Relaxed surfaces of ZrCoGa2Al3 (Cmmm)

Miller indices refer to the conventional cell with roughly a = 8.2 Å, b = 8.2 Å, c = 6.6 Å. A slab's termination, or an adsorbate's site, needn't be the most stable one. Unless it was free, the lattice is the bulk crystal's, which may come from another functional.

A (001) slab (24 Al, 8 Co, 16 Ga and 8 Zr atoms), relaxed in r2SCAN with the first 20 atoms held:
56
Lattice="8.1478 0 0 0 8.1659 0 0 0 26.281" pbc="T T F"
Co 2.043 0 10.829
Co 6.105 0 10.829
Co 2.031 4.083 10.829
Co 6.117 4.083 10.829
Ga 0 0 12.124
Al 4.074 0 12.11
Al 2.037 2.041 12.114
Al 6.111 2.041 12.114
Al 0 4.083 12.11
Ga 4.074 4.083 12.124
Al 2.037 6.124 12.114
Al 6.111 6.124 12.114
Zr 2.007 0 14.157
Zr 6.141 0 14.157
Ga 4.074 2.001 14.157
Ga 0 2.082 14.157
Zr 2.067 4.083 14.157
Zr 6.081 4.083 14.157
Ga 0 6.084 14.157
Ga 4.074 6.165 14.157
Ga 4.074 2.021 7.453
Ga 0 2.062 7.453
Ga 0 6.104 7.453
Ga 4.074 6.145 7.453
Zr 2.016 0 7.618
Zr 6.131 0 7.618
Zr 2.058 4.083 7.618
Zr 6.09 4.083 7.618
Ga 0 0 9.522
Al 4.074 0.001 9.534
Al 2.036 2.042 9.537
Al 6.111 2.042 9.537
Al 0 4.084 9.534
Ga 4.074 4.083 9.522
Al 2.037 6.125 9.537
Al 6.11 6.125 9.537
Ga 0 0.149 16.237
Ga 4.074 4.232 16.237
Al 2.174 2.043 16.251
Al 5.974 2.043 16.251
Al 0 3.951 16.256
Al 1.9 6.126 16.251
Al 6.248 6.126 16.251
Al 4.074 8.034 16.256
Co 2.03 0.009 17.512
Co 6.118 0.009 17.512
Co 2.044 4.092 17.512
Co 6.104 4.092 17.512
Al 1.464 2.05 18.745
Al 6.683 2.05 18.745
Ga 4.074 3.335 18.706
Al 2.609 6.133 18.745
Al 5.538 6.133 18.745
Ga 0 7.418 18.706
Al 4.074 0.465 18.758
Al 0 4.548 18.758

A (111) slab (18 Al, 6 Co, 12 Ga and 6 Zr atoms), relaxed in r2SCAN:
42
Lattice="5.7678 0 0 -0.0128 8.8084 0 0 0 26.3945" pbc="T T F"
Ga 0.008 2.144 7.366
Al 2.862 2.142 7.403
Ga 4.268 4.757 7.553
Al 5.727 7.213 7.739
Al 2.846 7.223 7.763
Co 4.326 0.36 7.866
Zr 1.395 4.664 7.883
Al 0.019 0.29 9.621
Al 2.868 0.275 9.623
Ga 1.449 2.786 9.93
Co 1.428 7.202 9.949
Zr 4.328 2.819 9.981
Al 2.93 5.348 10.117
Ga 5.701 5.325 10.116
Al 2.855 7.248 11.856
Ga -0.005 7.256 11.859
Zr 1.42 0.925 12.113
Ga 4.297 0.942 12.078
Co 4.311 5.349 12.115
Al 2.87 3.439 12.354
Al 5.756 3.427 12.365
Al -0.001 5.381 14.03
Al 2.885 5.37 14.041
Co 1.444 3.459 14.28
Ga 1.458 7.866 14.316
Zr 4.335 7.884 14.281
Al 2.899 1.56 14.538
Ga 5.76 1.553 14.536
Ga 0.054 3.483 16.279
Al 2.825 3.46 16.278
Co 4.327 1.606 16.445
Zr 1.427 5.99 16.413
Ga 4.306 6.022 16.464
Al 2.887 8.534 16.771
Al 5.736 8.518 16.774
Zr 4.36 4.144 18.511
Co 1.429 8.448 18.529
Al 2.909 1.586 18.631
Al 0.028 1.595 18.655
Ga 1.487 4.051 18.841
Al 2.893 6.666 18.991
Ga 5.746 6.665 19.029

A (112) slab (24 Al, 8 Co, 16 Ga and 8 Zr atoms), relaxed in r2SCAN:
56
Lattice="5.7678 0 0 -0.0256 13.3187 0 0 0 25.8757" pbc="T T F"
Al 2.827 5.43 7.546
Al 5.59 5.243 7.61
Ga 1.446 0.523 7.908
Zr 4.324 0.373 8.043
Co 4.301 7.139 8.104
Al 2.801 8.918 8.149
Ga 0 8.961 8.092
Al 2.883 2.719 8.725
Ga 5.716 2.688 8.672
Ga 4.262 11.151 9.132
Co 1.419 4.596 9.272
Zr 1.384 11.217 9.338
Al 0.034 6.542 9.774
Al 2.88 6.486 9.816
Al 0.013 0.184 10.369
Al 2.832 0.191 10.359
Co 4.3 2.043 10.759
Ga 1.438 8.751 10.814
Zr 4.319 8.759 10.823
Al 2.843 3.904 11.075
Ga 5.75 3.917 11.052
Al 2.877 11.028 11.808
Ga 5.72 11.019 11.797
Ga 4.292 6.275 12.234
Co 1.414 12.885 12.212
Zr 1.409 6.209 12.284
Al 2.88 1.455 12.581
Al 5.761 1.47 12.576
Al 2.862 8.536 13.295
Al 5.749 8.521 13.299
Ga 1.45 3.716 13.642
Zr 4.333 3.782 13.592
Co 4.302 10.424 13.663
Ga -0.004 12.291 14.078
Al 2.84 12.282 14.068
Ga -0.007 6.074 14.823
Al 2.9 6.087 14.801
Zr 1.423 1.232 15.053
Ga 4.304 1.24 15.062
Co 1.442 7.948 15.117
Al 2.91 9.8 15.516
Al 5.73 9.807 15.507
Al 5.708 3.449 16.102
Al 2.862 3.505 16.06
Zr 4.332 12.092 16.538
Co 4.324 5.395 16.604
Ga 1.455 12.159 16.744
Ga 0.026 7.303 17.204
Al 2.859 7.272 17.151
Al 2.941 1.073 17.726
Ga 5.742 1.03 17.784
Co 1.441 2.852 17.772
Zr 1.418 9.618 17.832
Ga 4.296 9.468 17.968
Al 2.915 4.561 18.33
Al 0.152 4.748 18.265

A (100) slab (18 Al, 6 Co, 12 Ga and 6 Zr atoms), relaxed in r2SCAN with the first 14 atoms held:
42
Lattice="6.6574 0 0 0 8.1478 0 0 0 25.248" pbc="T T F"
Al 2.043 2.037 11.624
Al 4.614 2.037 11.624
Ga 0 4.074 11.583
Al 2.043 6.111 11.624
Al 4.614 6.111 11.624
Ga 0 0 11.664
Al 2.048 0 13.665
Al 4.61 0 13.665
Co 3.329 2.031 13.665
Zr 0 2.067 13.665
Ga 2.034 4.074 13.665
Ga 4.624 4.074 13.665
Zr 0 6.081 13.665
Co 3.329 6.117 13.665
Ga 0 0 7.346
Ga 0 4.074 7.431
Al 1.934 2.032 7.478
Al 4.724 2.032 7.478
Al 1.934 6.116 7.478
Al 4.724 6.116 7.478
Ga 2.008 0 9.502
Ga 4.649 0 9.502
Co 3.329 2.041 9.531
Al 2.022 4.074 9.473
Al 4.636 4.074 9.473
Co 3.329 6.107 9.531
Zr 0 1.998 9.695
Zr 0 6.15 9.695
Ga 0 0 15.682
Al 2.058 2.038 15.719
Al 4.6 2.038 15.719
Al 2.058 6.11 15.719
Al 4.6 6.11 15.719
Ga 0 4.074 15.771
Zr 0 1.983 17.635
Zr 0 6.165 17.635
Co 3.329 2.032 17.677
Co 3.329 6.116 17.677
Ga 2.018 0 17.926
Ga 4.639 0 17.926
Al 2.029 4.074 17.872
Al 4.628 4.074 17.872
